Relaxed structures: Ag(001) on Ti2N(111) (anti-rutile structure)

The metal film is strained to fit the substrate, and the learned potential PET-MAD placed it. DFT then relaxed the substrate's upper half and the film's two nearest planes, with the rest of the film rigid.

The strained film alone (32 Ag atoms), relaxed in r2SCAN+rVV10:
32
Lattice="5.7764 0 0 -2.6216 11.1137 0 0 0 26.8412" pbc="T T F"
Ag 0.909 3.247 14.717
Ag 3.8 3.248 14.717
Ag 2.259 0.639 15.049
Ag -0.503 5.831 15.048
Ag 2.388 5.82 15.04
Ag -0.443 8.795 15.041
Ag 2.447 8.789 15.028
Ag 5.143 0.639 15.057
Ag 3.722 1.852 17.15
Ag 0.965 7.393 17.059
Ag 3.852 7.392 17.065
Ag -1.839 10.195 17.069
Ag 1.056 10.196 17.052
Ag 0.832 1.858 17.153
Ag 0.925 4.62 17.167
Ag 3.814 4.618 17.172
Ag 2.235 0.457 19.2
Ag 5.124 0.457 19.2
Ag -0.586 3.235 19.2
Ag 2.302 3.235 19.2
Ag -0.519 6.014 19.2
Ag 2.369 6.014 19.2
Ag -0.453 8.792 19.2
Ag 2.435 8.792 19.2
Ag 0.825 1.846 21.237
Ag 3.713 1.846 21.237
Ag 0.891 4.624 21.237
Ag 3.78 4.624 21.237
Ag 0.958 7.403 21.237
Ag 3.846 7.403 21.237
Ag -1.863 10.181 21.237
Ag 1.025 10.181 21.237

The substrate's slab alone (16 N and 32 Ti atoms), relaxed in r2SCAN+rVV10:
48
Lattice="5.7764 0 0 -2.6216 11.1137 0 0 0 26.8412" pbc="T T F"
N 1.325 1.003 5.5
N 2.902 6.56 5.5
Ti 2.951 2.21 5.557
Ti -1.248 7.767 5.557
Ti 0.097 2.614 5.78
Ti 4.093 4.924 5.756
Ti 1.674 8.171 5.78
Ti -0.106 10.481 5.756
Ti 1.266 5.348 5.913
Ti 2.843 10.905 5.913
N 4.2 3.179 6.795
N 0.001 8.736 6.795
Ti 1.385 1.049 7.737
Ti 2.963 6.606 7.737
Ti 4.272 1.461 7.94
Ti 2.549 3.717 7.915
N 1.295 5.35 7.95
Ti 0.073 7.018 7.94
Ti -1.65 9.274 7.915
N 2.872 10.907 7.95
Ti -0.355 4.132 8.15
Ti 1.222 9.689 8.15
N 2.622 1.981 9.091
N -1.577 7.538 9.091
Ti 1.422 5.349 10.008
Ti 2.999 10.906 10.008
Ti 0.918 2.488 10.158
N -0.259 4.174 10.23
Ti 2.495 8.045 10.158
N 1.319 9.73 10.23
Ti 2.734 0.312 10.333
Ti 4.311 5.869 10.333
Ti 3.797 3.015 10.402
Ti -0.402 8.572 10.402
N 0.916 0.871 11.376
N 2.494 6.428 11.376
Ti 4.879 1.288 12.312
Ti -0.188 4.096 12.278
Ti 0.68 6.845 12.312
Ti 1.389 9.653 12.278
Ti 2.891 4.781 12.496
Ti -1.308 10.338 12.496
Ti 2.164 1.947 12.594
N 3.877 3.029 12.611
Ti 3.742 7.504 12.594
N -0.322 8.586 12.611
N 3.144 0.238 12.673
N -1.055 5.795 12.673

The strained film alone (32 Ag atoms), relaxed in r2SCAN+rVV10:
32
Lattice="5.7764 0 0 -2.6216 11.1137 0 0 0 26.8412" pbc="T T F"
Ag 1.898 0.665 14.895
Ag 4.786 0.665 14.895
Ag 1.964 3.444 14.895
Ag 4.852 3.444 14.895
Ag -0.857 6.222 14.895
Ag 2.031 6.222 14.895
Ag -0.791 9 14.895
Ag 2.098 9 14.895
Ag 0.487 2.055 16.953
Ag 3.375 2.055 16.953
Ag 0.554 4.833 16.953
Ag 3.442 4.833 16.953
Ag 0.621 7.612 16.953
Ag 3.509 7.612 16.953
Ag -2.201 10.39 16.953
Ag 0.687 10.39 16.953
Ag 1.9 0.668 19.038
Ag 4.788 0.668 19.038
Ag 1.966 3.446 19.038
Ag 4.854 3.446 19.038
Ag -0.855 6.225 19.038
Ag 2.033 6.225 19.038
Ag -0.789 9.003 19.038
Ag 2.1 9.003 19.038
Ag 0.489 2.057 21.076
Ag 3.377 2.057 21.076
Ag 0.555 4.835 21.076
Ag 3.444 4.835 21.076
Ag 0.622 7.614 21.076
Ag 3.51 7.614 21.076
Ag -2.199 10.392 21.076
Ag 0.689 10.392 21.076
